Relaxed structures from a DFT study of the step BH3(g) → BH2* + H* (at neighbouring atoms of two dimers in one row (bare Si and bare Ge)) on clean Si(001)-2×1

They can include metastable forms, forms that only their symmetry keeps from distorting, and reference structures, such as a clean host or a free molecule. Many lattices were held, and may come from another functional. Learned potentials proposed many of the starting structures, and made any amorphous part.

A slab (1 B, 1 Ge, 35 H and 111 Si atoms), relaxed in r2SCAN+rVV10 with the first 64 atoms held:
148
Lattice="15.3748 0 0 0 15.3748 0 0 0 21" pbc="T T F"
H 1.922 0.789 4.75
H 5.766 0.789 4.75
H 9.609 0.789 4.75
H 13.453 0.789 4.75
H 1.922 3.055 4.75
H 5.766 3.055 4.75
H 9.609 3.055 4.75
H 13.453 3.055 4.75
H 1.922 4.633 4.75
H 5.766 4.633 4.75
H 9.609 4.633 4.75
H 13.453 4.633 4.75
H 1.922 6.899 4.75
H 5.766 6.899 4.75
H 9.609 6.899 4.75
H 13.453 6.899 4.75
H 1.922 8.476 4.75
H 5.766 8.476 4.75
H 9.609 8.476 4.75
H 13.453 8.476 4.75
H 1.922 10.742 4.75
H 5.766 10.742 4.75
H 9.609 10.742 4.75
H 13.453 10.742 4.75
H 1.922 12.32 4.75
H 5.766 12.32 4.75
H 9.609 12.32 4.75
H 13.453 12.32 4.75
H 1.922 14.586 4.75
H 5.766 14.586 4.75
H 9.609 14.586 4.75
H 13.453 14.586 4.75
Si 1.922 1.922 5.718
Si 5.766 1.922 5.718
Si 9.609 1.922 5.718
Si 13.453 1.922 5.718
Si 1.922 5.766 5.718
Si 5.766 5.766 5.718
Si 9.609 5.766 5.718
Si 13.453 5.766 5.718
Si 1.922 9.609 5.718
Si 5.766 9.609 5.718
Si 9.609 9.609 5.718
Si 13.453 9.609 5.718
Si 1.922 13.453 5.718
Si 5.766 13.453 5.718
Si 9.609 13.453 5.718
Si 13.453 13.453 5.718
Si 0 1.922 7.077
Si 3.844 1.922 7.077
Si 7.687 1.922 7.077
Si 11.531 1.922 7.077
Si 0 5.766 7.077
Si 3.844 5.766 7.077
Si 7.687 5.766 7.077
Si 11.531 5.766 7.077
Si 0 9.609 7.077
Si 3.844 9.609 7.077
Si 7.687 9.609 7.077
Si 11.531 9.609 7.077
Si 0 13.453 7.077
Si 3.844 13.453 7.077
Si 7.687 13.453 7.077
Si 11.531 13.453 7.077
Si 3.898 0.004 8.421
Si 7.666 -0.001 8.43
Si 11.588 0 8.431
Si 15.358 0.002 8.429
Si 3.861 3.844 8.436
Si 7.627 3.844 8.433
Si 11.543 3.841 8.436
Si 15.31 3.843 8.43
Si 3.909 7.686 8.426
Si 7.681 7.693 8.446
Si 11.591 7.691 8.437
Si 15.364 7.685 8.431
Si 3.861 11.53 8.431
Si 7.631 11.528 8.432
Si 11.55 11.529 8.432
Si 15.314 11.53 8.427
Si 1.949 0.003 9.685
Si 9.632 0.003 9.692
Si 1.889 3.846 9.687
Si 9.578 3.85 9.697
Si 1.958 7.684 9.686
Si 9.65 7.695 9.723
Si 1.893 11.529 9.685
Si 9.587 11.508 9.694
Si 5.78 0.017 9.87
Si 13.482 0.008 9.879
Si 13.423 3.843 9.887
Si 5.738 3.855 9.891
Si 5.789 7.681 9.884
Si 13.487 7.675 9.881
Si 5.739 11.524 9.882
Si 13.429 11.524 9.883
Si 1.917 1.922 11.011
Si 9.602 1.919 11.024
Si 1.924 5.765 11.018
Si 9.594 5.761 11.027
Si 1.926 9.607 11.009
Si 9.61 13.438 10.99
Si 1.916 13.453 11.005
Si 9.61 9.628 11.067
Si 5.757 1.929 11.291
Si 13.447 1.922 11.296
Si 5.784 5.77 11.309
Si 13.446 5.759 11.297
Si 5.755 9.603 11.29
Si 13.473 9.595 11.281
Si 5.72 13.468 11.255
Si 13.467 13.457 11.271
Si 3.731 1.821 12.543
Si 11.418 1.82 12.55
Si 0.101 2.029 12.547
Si 0.102 5.656 12.546
Si 7.822 5.734 12.544
Si 3.747 5.875 12.546
Si 11.419 5.859 12.547
Si 3.736 9.499 12.547
Si 7.777 9.555 12.531
Si 0.115 9.708 12.54
Si 0.106 13.348 12.54
Si 7.751 13.464 12.463
Si 3.722 13.567 12.545
Si 11.44 13.558 12.506
Si 7.773 2.068 12.56
Si 11.479 9.44 12.572
Si 0.987 0.003 13.278
Si 8.686 0.064 13.27
Si 10.521 3.848 13.277
Si 2.854 3.852 13.28
Si 0.991 7.679 13.283
Si 2.853 11.529 13.275
Si 10.764 11.493 13.304
Si 8.444 7.655 13.759
Ge 8.401 11.581 13.776
Si 3.212 0.007 14.004
Si 0.629 3.844 14.002
Si 8.3 3.889 13.977
Si 3.216 7.686 14.005
Si 10.875 7.651 14.009
Si 0.627 11.529 13.994
Si 10.907 15.361 13.986
H 7.805 7.639 15.107
B 7.489 10.897 15.422
H 6.323 11.118 15.538
H 8.072 10.176 16.165

A slab (1 B, 1 Ge, 35 H and 111 Si atoms), relaxed in rev-vdW-DF2 with the first 64 atoms held:
148
Lattice="15.3748 0 0 0 15.3748 0 0 0 21" pbc="T T F"
H 1.922 0.789 4.75
H 5.766 0.789 4.75
H 9.609 0.789 4.75
H 13.453 0.789 4.75
H 1.922 3.055 4.75
H 5.766 3.055 4.75
H 9.609 3.055 4.75
H 13.453 3.055 4.75
H 1.922 4.633 4.75
H 5.766 4.633 4.75
H 9.609 4.633 4.75
H 13.453 4.633 4.75
H 1.922 6.899 4.75
H 5.766 6.899 4.75
H 9.609 6.899 4.75
H 13.453 6.899 4.75
H 1.922 8.476 4.75
H 5.766 8.476 4.75
H 9.609 8.476 4.75
H 13.453 8.476 4.75
H 1.922 10.742 4.75
H 5.766 10.742 4.75
H 9.609 10.742 4.75
H 13.453 10.742 4.75
H 1.922 12.32 4.75
H 5.766 12.32 4.75
H 9.609 12.32 4.75
H 13.453 12.32 4.75
H 1.922 14.586 4.75
H 5.766 14.586 4.75
H 9.609 14.586 4.75
H 13.453 14.586 4.75
Si 1.922 1.922 5.718
Si 5.766 1.922 5.718
Si 9.609 1.922 5.718
Si 13.453 1.922 5.718
Si 1.922 5.766 5.718
Si 5.766 5.766 5.718
Si 9.609 5.766 5.718
Si 13.453 5.766 5.718
Si 1.922 9.609 5.718
Si 5.766 9.609 5.718
Si 9.609 9.609 5.718
Si 13.453 9.609 5.718
Si 1.922 13.453 5.718
Si 5.766 13.453 5.718
Si 9.609 13.453 5.718
Si 13.453 13.453 5.718
Si 0 1.922 7.077
Si 3.844 1.922 7.077
Si 7.687 1.922 7.077
Si 11.531 1.922 7.077
Si 0 5.766 7.077
Si 3.844 5.766 7.077
Si 7.687 5.766 7.077
Si 11.531 5.766 7.077
Si 0 9.609 7.077
Si 3.844 9.609 7.077
Si 7.687 9.609 7.077
Si 11.531 9.609 7.077
Si 0 13.453 7.077
Si 3.844 13.453 7.077
Si 7.687 13.453 7.077
Si 11.531 13.453 7.077
Si 3.9 0.003 8.432
Si 7.669 0 8.437
Si 11.602 0.003 8.434
Si 15.367 0.002 8.436
Si 3.861 3.843 8.443
Si 7.63 3.843 8.443
Si 11.556 3.838 8.438
Si 15.315 3.842 8.441
Si 3.902 7.685 8.437
Si 15.357 7.685 8.442
Si 3.861 11.528 8.444
Si 7.633 11.527 8.449
Si 15.314 11.528 8.439
Si 7.681 7.698 8.463
Si 11.567 7.702 8.467
Si 11.542 11.522 8.452
Si 1.953 0 9.711
Si 9.643 0.028 9.693
Si 1.894 3.844 9.712
Si 9.594 3.86 9.702
Si 1.95 7.681 9.71
Si 1.894 11.528 9.711
Si 9.581 11.506 9.742
Si 9.625 7.75 9.794
Si 5.784 0.01 9.884
Si 13.494 0.009 9.89
Si 5.736 3.846 9.902
Si 13.429 3.84 9.902
Si 5.784 7.672 9.897
Si 13.479 7.673 9.899
Si 5.74 11.511 9.904
Si 13.428 11.518 9.901
Si 1.922 1.921 11.047
Si 9.615 1.936 11.048
Si 9.607 5.768 11.035
Si 1.92 9.604 11.044
Si 1.925 13.451 11.044
Si 9.642 13.469 10.991
Si 1.927 5.763 11.054
Si 9.56 9.682 11.22
Si 5.76 1.92 11.311
Si 13.455 1.919 11.317
Si 5.779 5.758 11.324
Si 13.451 5.754 11.319
Si 5.748 9.583 11.317
Si 13.469 9.59 11.311
Si 5.717 13.458 11.275
Si 13.485 13.458 11.283
Si 7.827 5.658 12.538
Si 7.772 13.476 12.45
Si 11.463 13.574 12.519
Si 3.742 1.807 12.587
Si 11.435 1.797 12.59
Si 0.101 2.036 12.588
Si 7.777 2.063 12.584
Si 0.099 5.644 12.589
Si 11.425 5.847 12.577
Si 3.754 5.882 12.59
Si 11.492 9.41 12.644
Si 3.735 9.484 12.585
Si 0.107 9.715 12.585
Si 0.108 13.336 12.583
Si 3.733 13.571 12.595
Si 7.685 9.496 12.701
Si 0.993 0 13.322
Si 8.717 0.058 13.29
Si 2.856 3.847 13.323
Si 10.517 3.826 13.309
Si 0.993 7.677 13.327
Si 2.854 11.524 13.321
Si 10.814 11.499 13.348
Si 8.452 7.534 13.804
Ge 8.481 11.75 13.95
Si 3.234 0.005 14.095
Si 0.614 3.84 14.089
Si 8.28 3.862 14.059
Si 10.895 7.611 14.099
Si 3.234 7.684 14.093
Si 0.61 11.526 14.084
Si 10.949 15.346 14.076
H 6.073 10.66 14.636
B 7.246 10.384 14.701
H 7.815 7.401 15.156
H 7.698 9.68 15.556

A slab (1 B, 1 Ge, 35 H and 111 Si atoms), relaxed in PBEsol with the first 64 atoms held:
148
Lattice="15.3748 0 0 0 15.3748 0 0 0 21" pbc="T T F"
H 1.922 0.789 4.75
H 5.766 0.789 4.75
H 9.609 0.789 4.75
H 13.453 0.789 4.75
H 1.922 3.055 4.75
H 5.766 3.055 4.75
H 9.609 3.055 4.75
H 13.453 3.055 4.75
H 1.922 4.633 4.75
H 5.766 4.633 4.75
H 9.609 4.633 4.75
H 13.453 4.633 4.75
H 1.922 6.899 4.75
H 5.766 6.899 4.75
H 9.609 6.899 4.75
H 13.453 6.899 4.75
H 1.922 8.476 4.75
H 5.766 8.476 4.75
H 9.609 8.476 4.75
H 13.453 8.476 4.75
H 1.922 10.742 4.75
H 5.766 10.742 4.75
H 9.609 10.742 4.75
H 13.453 10.742 4.75
H 1.922 12.32 4.75
H 5.766 12.32 4.75
H 9.609 12.32 4.75
H 13.453 12.32 4.75
H 1.922 14.586 4.75
H 5.766 14.586 4.75
H 9.609 14.586 4.75
H 13.453 14.586 4.75
Si 1.922 1.922 5.718
Si 5.766 1.922 5.718
Si 9.609 1.922 5.718
Si 13.453 1.922 5.718
Si 1.922 5.766 5.718
Si 5.766 5.766 5.718
Si 9.609 5.766 5.718
Si 13.453 5.766 5.718
Si 1.922 9.609 5.718
Si 5.766 9.609 5.718
Si 9.609 9.609 5.718
Si 13.453 9.609 5.718
Si 1.922 13.453 5.718
Si 5.766 13.453 5.718
Si 9.609 13.453 5.718
Si 13.453 13.453 5.718
Si 0 1.922 7.077
Si 3.844 1.922 7.077
Si 7.687 1.922 7.077
Si 11.531 1.922 7.077
Si 0 5.766 7.077
Si 3.844 5.766 7.077
Si 7.687 5.766 7.077
Si 11.531 5.766 7.077
Si 0 9.609 7.077
Si 3.844 9.609 7.077
Si 7.687 9.609 7.077
Si 11.531 9.609 7.077
Si 0 13.453 7.077
Si 3.844 13.453 7.077
Si 7.687 13.453 7.077
Si 11.531 13.453 7.077
Si 3.903 0.003 8.419
Si 7.668 0.001 8.425
Si 11.605 0.002 8.423
Si 15.366 0.003 8.424
Si 3.86 3.842 8.431
Si 7.624 3.844 8.432
Si 11.555 3.839 8.426
Si 15.308 3.842 8.43
Si 3.911 7.685 8.426
Si 15.36 7.685 8.431
Si 3.859 11.528 8.432
Si 7.625 11.527 8.436
Si 11.538 11.523 8.44
Si 15.306 11.527 8.428
Si 7.686 7.699 8.453
Si 11.573 7.701 8.455
Si 1.954 0.001 9.685
Si 9.642 0.031 9.669
Si 1.89 3.844 9.687
Si 9.592 3.865 9.676
Si 1.956 7.682 9.686
Si 1.889 11.526 9.686
Si 9.573 11.508 9.715
Si 9.633 7.762 9.772
Si 5.784 0.01 9.863
Si 13.496 0.009 9.87
Si 5.732 3.846 9.883
Si 13.424 3.839 9.885
Si 5.791 7.674 9.88
Si 13.484 7.671 9.881
Si 5.735 11.51 9.886
Si 13.421 11.515 9.883
Si 1.92 1.921 11.015
Si 9.613 1.941 11.015
Si 1.926 5.763 11.02
Si 9.611 5.774 11
Si 1.924 9.605 11.014
Si 1.92 13.451 11.008
Si 9.632 13.471 10.957
Si 9.575 9.692 11.195
Si 5.706 13.46 11.241
Si 5.758 1.918 11.279
Si 13.453 1.917 11.288
Si 5.78 5.758 11.293
Si 13.45 5.753 11.292
Si 5.75 9.585 11.293
Si 13.473 9.586 11.284
Si 13.484 13.457 11.25
Si 7.757 13.465 12.409
Si 3.739 1.798 12.542
Si 11.431 1.778 12.547
Si 0.101 2.044 12.545
Si 7.777 2.062 12.536
Si 0.101 5.633 12.545
Si 7.83 5.645 12.489
Si 11.422 5.843 12.537
Si 3.752 5.887 12.543
Si 3.736 9.473 12.549
Si 0.112 9.721 12.543
Si 0.107 13.327 12.538
Si 3.724 13.58 12.549
Si 11.458 13.574 12.465
Si 11.502 9.395 12.615
Si 7.698 9.484 12.649
Si 1.002 0 13.228
Si 8.726 0.05 13.196
Si 2.844 3.846 13.229
Si 10.503 3.814 13.214
Si 1.005 7.673 13.236
Si 2.842 11.522 13.228
Si 10.789 11.487 13.227
Si 8.451 7.521 13.753
Ge 8.489 11.733 13.871
Si 3.21 0.005 14.033
Si 0.635 3.839 14.028
Si 8.298 3.855 13.993
Si 10.872 7.602 14.043
Si 3.213 7.677 14.032
Si 0.631 11.527 14.02
Si 10.925 15.331 14.012
B 7.431 10.258 14.661
H 6.232 10.402 14.736
H 7.812 7.374 15.105
H 8.057 9.621 15.465
